Relaxed point defects in PdSn2 (P4/mbm)

Each is one defect in a periodic cell, named by the atoms that it adds and removes. Nearby atoms may have rearranged, and its site needn't be the most stable one. Unless it was free, the lattice is the bulk crystal's, which may come from another functional.

One interstitial H atom (HPd12Sn24), relaxed in r2SCAN with the lattice free:
37
Lattice="-6.4884 -6.4884 0 -6.5391 6.5391 0 6.5137 -0.0253 -9.4842" pbc="T T T"
Pd -3.209 -3.208 -8.024
Pd 0.015 0.015 -8.024
Pd -6.49 0.073 -8.024
Pd -3.267 3.297 -8.024
Sn -1.589 -4.846 -6.399
Sn -4.861 -1.579 -6.376
Sn -1.604 -1.59 -6.386
Sn 1.653 -1.604 -6.399
Sn -4.872 1.678 -6.386
Sn -1.615 1.667 -6.376
Sn 1.649 1.647 -6.343
Sn -1.636 4.931 -6.343
Pd 0.032 -3.225 -4.759
Pd -3.238 0.044 -4.756
Pd -3.212 -6.469 -4.746
Pd -6.482 -3.2 -4.742
Sn -1.61 -1.583 -3.157
Sn -4.865 1.672 -3.157
Sn -4.846 -4.836 -3.116
Sn -8.118 -1.564 -3.116
Sn -4.861 -1.579 -3.102
Sn -8.129 1.692 -3.126
Sn -1.614 1.668 -3.102
Sn -4.886 4.935 -3.126
Pd -3.241 -3.22 -1.478
Pd -6.502 0.041 -1.478
Pd 0.027 0.048 -1.478
Pd -3.234 3.309 -1.478
Sn -7.513 -4.231 -0.01
Sn -5.45 -2.168 -0.01
Sn -1.929 -1.264 -0.01
Sn -8.707 -0.974 -0.008
H -3.238 0.044 -0.018
Sn -10.796 1.114 -0.008
Sn -4.546 1.353 -0.01
Sn -7.587 2.234 -0.008
Sn -5.427 4.394 -0.008
